Relaxed structures: Pm-3m Cu3Au(110) on F-43m GaN(110)

3 cells of Cu3Au(110) on 4 of GaN(110), with [1-11] along [1-10]; the film is strained by −1.5% and −1.5% in the plane and +1.6% along its normal. The learned potential PET-MAD placed the film on the substrate, for up to three pairs of terminations. DFT then relaxed up to 6 Å on each side of the interface, with the rest of the substrate held and the rest of the film rigid, and the same atoms of each slab alone.

The interface (15 Au, 45 Cu, 48 Ga and 48 N atoms), relaxed in r2SCAN+rVV10:
156
Lattice="6.359 0 0 0 8.993 0 0 0 44.8" pbc="T T F"
N 0.003 3.362 6.802
N 3.182 3.362 6.802
N 0.003 7.858 6.802
N 3.182 7.858 6.802
Ga 1.592 2.466 7.03
Ga 4.771 2.466 7.03
Ga 1.592 6.962 7.03
Ga 4.771 6.962 7.03
Ga 0.002 0.015 8.36
Ga 3.182 0.015 8.36
N 1.591 1.116 8.4
N 4.771 1.116 8.4
Ga 0.002 4.512 8.36
Ga 3.182 4.512 8.36
N 1.591 5.612 8.4
N 4.771 5.612 8.4
Ga 1.591 2.258 10.012
Ga 4.77 2.258 10.012
N 0.001 3.382 9.985
N 3.18 3.382 9.985
Ga 1.591 6.754 10.012
Ga 4.77 6.754 10.012
N 0.001 7.878 9.985
N 3.18 7.878 9.985
Ga 0 0 11.578
Ga 3.179 0 11.578
N 1.59 1.124 11.578
N 4.769 1.124 11.578
Ga 0 4.497 11.578
Ga 3.179 4.497 11.578
N 1.59 5.621 11.578
N 4.769 5.621 11.578
Ga 1.59 2.248 13.168
Ga 4.769 2.248 13.168
N 0 3.372 13.168
N 3.179 3.372 13.168
Ga 1.59 6.745 13.168
Ga 4.769 6.745 13.168
N 0 7.869 13.168
N 3.179 7.869 13.168
Ga 0 0 14.757
Ga 3.179 0 14.757
N 1.59 1.124 14.757
N 4.769 1.124 14.757
Ga 0 4.497 14.757
Ga 3.179 4.497 14.757
N 1.59 5.621 14.757
N 4.769 5.621 14.757
Ga 1.59 2.248 16.347
Ga 4.769 2.248 16.347
N 0 3.372 16.347
N 3.179 3.372 16.347
Ga 1.59 6.745 16.347
Ga 4.769 6.745 16.347
N 0 7.869 16.347
N 3.179 7.869 16.347
Ga 0 0 17.937
Ga 3.179 0 17.937
N 1.59 1.124 17.937
N 4.769 1.124 17.937
Ga 0 4.497 17.937
Ga 3.179 4.497 17.937
N 1.59 5.621 17.937
N 4.769 5.621 17.937
Ga 1.585 2.253 19.516
Ga 4.767 2.251 19.525
N 3.178 3.374 19.525
N 6.354 3.373 19.524
Ga 1.585 6.749 19.516
Ga 4.767 6.747 19.523
N 3.177 7.871 19.525
N 6.354 7.871 19.526
Ga 3.179 0.02 21.097
Ga 6.345 0.012 21.106
N 1.58 1.123 21.096
N 4.765 1.141 21.122
Ga 3.18 4.51 21.101
Ga 6.345 4.501 21.106
N 1.58 5.614 21.092
N 4.766 5.633 21.114
Ga 1.575 2.259 22.676
Ga 4.759 2.258 22.744
N 3.163 3.353 22.684
N 6.355 3.375 22.712
Ga 1.574 6.76 22.663
Ga 4.761 6.762 22.724
N 3.163 7.85 22.669
N 6.355 7.876 22.707
Ga 0.029 0.098 24.241
N 4.734 1.039 24.229
N 1.616 1.163 24.249
Ga 3.112 4.52 24.201
Ga 0.021 4.612 24.227
N 4.726 5.557 24.208
N 1.608 5.678 24.239
Ga 3.115 8.988 24.205
Cu 2.184 2.136 25.868
Cu 2.191 6.665 25.858
Cu 4.463 0.656 26.144
Cu 4.62 5.028 26.116
Cu 0.12 3.477 26.332
Cu 0.23 7.904 26.341
Au 2.36 4.323 27.212
Cu 2.341 8.826 27.223
Au 4.341 7.281 27.309
Cu 4.388 2.793 27.353
Cu 0.193 5.734 27.434
Au 0.214 1.24 27.452
Cu 2.333 2.057 28.642
Cu 2.247 6.543 28.631
Cu 4.384 0.55 28.69
Cu 4.415 5.049 28.683
Cu 0.231 3.51 28.782
Cu 0.106 8.004 28.789
Au 4.405 2.797 30.038
Cu 2.308 4.311 29.994
Cu 4.374 7.27 30.031
Au 2.278 8.787 30.003
Cu 0.167 1.286 30.064
Au 0.168 5.775 30.058
Cu 4.404 0.544 31.357
Cu 2.284 2.043 31.357
Cu 0.164 3.542 31.357
Cu 4.404 5.04 31.357
Cu 2.284 6.539 31.357
Cu 0.164 8.038 31.357
Au 0.164 1.293 32.694
Cu 4.404 2.792 32.694
Au 2.284 4.291 32.694
Cu 0.164 5.79 32.694
Au 4.404 7.289 32.694
Cu 2.284 8.787 32.694
Cu 4.405 0.542 34.024
Cu 2.282 2.043 34.021
Cu 0.166 3.539 34.024
Cu 4.402 5.04 34.021
Cu 2.285 6.537 34.024
Cu 0.162 8.038 34.021
Cu 0.16 1.289 35.347
Au 4.403 2.793 35.331
Cu 2.279 4.286 35.347
Au 0.163 5.79 35.331
Cu 4.399 7.284 35.347
Au 2.283 8.788 35.331
Cu 4.408 0.538 36.714
Cu 2.28 2.043 36.716
Cu 0.169 3.536 36.714
Cu 4.4 5.041 36.716
Cu 2.288 6.534 36.714
Cu 0.16 8.038 36.716
Cu 4.404 2.789 37.917
Cu 0.164 5.786 37.917
Cu 2.284 8.784 37.917
Au 0.164 1.292 38.014
Au 2.284 4.29 38.014
Au 4.403 7.287 38.014

The strained slab of Pm-3m Cu3Au(110) alone (15 Au and 45 Cu atoms), relaxed in r2SCAN+rVV10:
60
Lattice="6.359 0 0 0 8.993 0 0 0 25.6" pbc="T T F"
Cu 4.31 0.621 6.906
Cu 2.341 2.014 6.906
Cu 0.071 3.619 6.906
Cu 4.461 5.011 6.906
Cu 2.19 6.617 6.906
Cu 0.222 8.009 6.906
Au 0.147 1.318 7.988
Cu 4.386 2.817 8.04
Au 2.266 4.316 7.988
Cu 0.147 5.815 8.04
Au 4.386 7.314 7.988
Cu 2.266 8.812 8.04
Cu 4.399 0.561 9.413
Cu 2.254 2.078 9.414
Cu 0.16 3.559 9.413
Cu 4.374 5.076 9.414
Cu 2.28 6.557 9.413
Cu 0.134 8.073 9.414
Cu 0.148 1.32 10.704
Au 4.388 2.818 10.723
Cu 2.268 4.317 10.704
Au 0.149 5.816 10.723
Cu 4.388 7.315 10.704
Au 2.268 8.814 10.723
Cu 4.387 0.571 12.037
Cu 2.268 2.07 12.037
Cu 0.148 3.569 12.037
Cu 4.387 5.068 12.037
Cu 2.268 6.566 12.037
Cu 0.148 8.065 12.037
Au 0.148 1.321 13.375
Cu 4.387 2.819 13.375
Au 2.268 4.318 13.375
Cu 0.148 5.817 13.375
Au 4.387 7.316 13.375
Cu 2.268 8.815 13.375
Cu 4.389 0.569 14.704
Cu 2.266 2.07 14.701
Cu 0.149 3.567 14.704
Cu 4.386 5.068 14.701
Cu 2.269 6.564 14.704
Cu 0.146 8.065 14.701
Cu 0.143 1.316 16.028
Au 4.386 2.82 16.011
Cu 2.263 4.314 16.028
Au 0.147 5.818 16.011
Cu 4.383 7.311 16.028
Au 2.267 8.816 16.011
Cu 4.392 0.566 17.394
Cu 2.264 2.07 17.396
Cu 0.152 3.563 17.394
Cu 4.383 5.068 17.396
Cu 2.272 6.561 17.394
Cu 0.144 8.066 17.396
Cu 4.387 2.816 18.598
Cu 0.148 5.814 18.598
Cu 2.268 8.811 18.598
Au 0.148 1.319 18.694
Au 2.267 4.317 18.694
Au 4.387 7.314 18.694

The interface (15 Au, 45 Cu, 48 Ga and 48 N atoms), relaxed in r2SCAN+rVV10:
156
Lattice="6.359 0 0 0 8.993 0 0 0 44.8" pbc="T T F"
N 0.003 3.362 6.78
N 3.182 3.362 6.78
N 0.003 7.858 6.78
N 3.182 7.858 6.78
Ga 1.592 2.466 7.008
Ga 4.771 2.466 7.008
Ga 1.592 6.962 7.008
Ga 4.771 6.962 7.008
Ga 0.002 0.015 8.338
Ga 3.182 0.015 8.338
Ga 0.002 4.512 8.338
Ga 3.182 4.512 8.338
N 1.591 1.116 8.377
N 4.771 1.116 8.377
N 1.591 5.612 8.377
N 4.771 5.612 8.377
Ga 1.591 2.258 9.989
Ga 4.77 2.258 9.989
N 0.001 3.382 9.962
N 3.18 3.382 9.962
Ga 1.591 6.754 9.989
Ga 4.77 6.754 9.989
N 0.001 7.878 9.962
N 3.18 7.878 9.962
Ga 0 0 11.555
Ga 3.179 0 11.555
N 1.59 1.124 11.555
N 4.769 1.124 11.555
Ga 0 4.497 11.555
Ga 3.179 4.497 11.555
N 1.59 5.621 11.555
N 4.769 5.621 11.555
Ga 1.59 2.248 13.145
Ga 4.769 2.248 13.145
N 0 3.372 13.145
N 3.179 3.372 13.145
Ga 1.59 6.745 13.145
Ga 4.769 6.745 13.145
N 0 7.869 13.145
N 3.179 7.869 13.145
Ga 0 0 14.735
Ga 3.179 0 14.735
N 1.59 1.124 14.735
N 4.769 1.124 14.735
Ga 0 4.497 14.735
Ga 3.179 4.497 14.735
N 1.59 5.621 14.735
N 4.769 5.621 14.735
Ga 1.59 2.248 16.325
Ga 4.769 2.248 16.325
N 0 3.372 16.325
N 3.179 3.372 16.325
Ga 1.59 6.745 16.325
Ga 4.769 6.745 16.325
N 0 7.869 16.325
N 3.179 7.869 16.325
Ga 0 0 17.914
Ga 3.179 0 17.914
N 1.59 1.124 17.914
N 4.769 1.124 17.914
Ga 0 4.497 17.914
Ga 3.179 4.497 17.914
N 1.59 5.621 17.914
N 4.769 5.621 17.914
Ga 1.588 2.25 19.505
Ga 4.766 2.255 19.49
N 3.176 3.376 19.507
N 6.358 3.374 19.5
Ga 1.59 6.745 19.498
Ga 4.765 6.744 19.503
N 3.176 7.867 19.498
N 6.358 7.866 19.5
Ga 3.169 0.001 21.078
Ga 6.357 0.009 21.068
N 1.586 1.132 21.102
N 4.76 1.114 21.061
Ga 0.003 4.514 21.073
Ga 3.17 4.507 21.093
N 1.589 5.634 21.088
N 4.764 5.623 21.093
Ga 4.753 2.258 22.631
N 6.341 3.341 22.635
Ga 1.589 2.269 22.711
N 3.183 3.371 22.69
Ga 4.749 6.747 22.695
Ga 1.587 6.757 22.704
N 6.346 7.847 22.665
N 3.177 7.874 22.677
Ga 6.338 0.085 24.11
N 1.55 5.511 24.139
Ga 3.208 0.088 24.206
N 1.579 1.084 24.245
N 4.796 1.147 24.193
Ga 6.28 4.49 24.16
Ga 3.193 4.567 24.254
N 4.775 5.652 24.276
Au 5.318 2.337 26.026
Cu 5.213 6.529 26.029
Cu 1.279 0.89 26.199
Au 1.105 5.134 26.341
Cu 3.096 3.48 26.422
Au 3.188 8.007 26.412
Cu 5.42 8.922 27.322
Cu 0.997 7.401 27.522
Cu 3.307 1.308 27.633
Cu 0.972 2.914 27.633
Cu 5.282 4.359 27.575
Cu 3.172 5.802 27.674
Au 1.058 0.637 28.841
Au 5.284 6.655 28.815
Cu 5.295 2.101 28.854
Cu 1.045 5.153 28.925
Au 3.16 3.572 28.97
Cu 3.142 8.083 28.974
Cu 3.165 1.345 30.243
Cu 5.29 4.391 30.224
Cu 3.187 5.86 30.248
Cu 1.022 7.388 30.238
Cu 5.295 8.874 30.198
Cu 1.031 2.857 30.256
Cu 1.047 0.625 31.553
Au 5.287 2.124 31.553
Cu 3.167 3.623 31.553
Au 1.047 5.121 31.553
Cu 5.287 6.62 31.553
Au 3.167 8.119 31.553
Cu 3.167 1.374 32.89
Cu 1.047 2.873 32.89
Cu 5.287 4.372 32.89
Cu 3.167 5.871 32.89
Cu 1.047 7.37 32.89
Cu 5.287 8.869 32.89
Au 1.048 0.624 34.206
Cu 5.287 2.124 34.224
Au 3.168 3.622 34.206
Cu 1.048 5.121 34.224
Au 5.288 6.62 34.206
Cu 3.168 8.119 34.224
Cu 3.179 1.365 35.516
Cu 1.033 2.882 35.515
Cu 5.298 4.362 35.516
Cu 3.153 5.88 35.515
Cu 1.059 7.36 35.516
Cu 5.273 8.877 35.515
Cu 1.047 0.623 36.888
Au 5.286 2.122 36.942
Cu 3.166 3.621 36.888
Au 1.046 5.12 36.942
Cu 5.286 6.619 36.888
Au 3.166 8.117 36.942
Cu 3.09 1.425 38.024
Cu 1.121 2.817 38.023
Cu 5.21 4.423 38.024
Cu 3.241 5.815 38.023
Cu 0.971 7.42 38.024
Cu 5.361 8.813 38.023

The strained slab of Pm-3m Cu3Au(110) alone (15 Au and 45 Cu atoms), relaxed in r2SCAN+rVV10:
60
Lattice="6.359 0 0 0 8.993 0 0 0 25.6" pbc="T T F"
Au 5.28 2.135 6.907
Au 1.041 5.134 6.903
Au 3.162 8.131 6.904
Cu 1.037 0.63 6.999
Cu 3.165 3.638 6.998
Cu 5.284 6.636 6.998
Cu 3.162 1.384 8.2
Cu 1.043 2.885 8.194
Cu 5.284 4.383 8.201
Cu 3.16 5.884 8.2
Cu 1.047 7.378 8.204
Cu 5.279 8.881 8.203
Au 1.044 0.639 9.589
Cu 5.281 2.137 9.574
Au 3.162 3.635 9.588
Cu 1.04 5.132 9.571
Au 5.283 6.633 9.59
Cu 3.162 8.132 9.572
Cu 3.164 1.389 10.898
Cu 1.035 2.892 10.894
Cu 5.283 4.385 10.897
Cu 3.157 5.889 10.892
Cu 1.045 7.384 10.896
Cu 5.276 8.886 10.894
Cu 1.041 0.641 12.225
Au 5.281 2.14 12.225
Cu 3.161 3.639 12.225
Au 1.041 5.138 12.225
Cu 5.281 6.636 12.225
Au 3.161 8.135 12.225
Cu 3.161 1.39 13.563
Cu 1.041 2.889 13.563
Cu 5.281 4.388 13.563
Cu 3.161 5.887 13.563
Cu 1.041 7.386 13.563
Cu 5.281 8.885 13.563
Au 1.042 0.64 14.878
Cu 5.282 2.14 14.897
Au 3.162 3.638 14.878
Cu 1.042 5.137 14.897
Au 5.282 6.636 14.878
Cu 3.162 8.135 14.897
Cu 3.173 1.381 16.188
Cu 1.027 2.898 16.187
Cu 5.293 4.378 16.188
Cu 3.147 5.896 16.187
Cu 1.053 7.376 16.188
Cu 5.267 8.893 16.187
Cu 1.041 0.639 17.561
Au 5.28 2.138 17.614
Cu 3.16 3.637 17.561
Au 1.04 5.136 17.614
Cu 5.28 6.634 17.561
Au 3.16 8.133 17.614
Cu 3.084 1.441 18.697
Cu 1.116 2.833 18.696
Cu 5.204 4.439 18.697
Cu 3.235 5.831 18.696
Cu 0.965 7.436 18.697
Cu 5.355 8.829 18.696
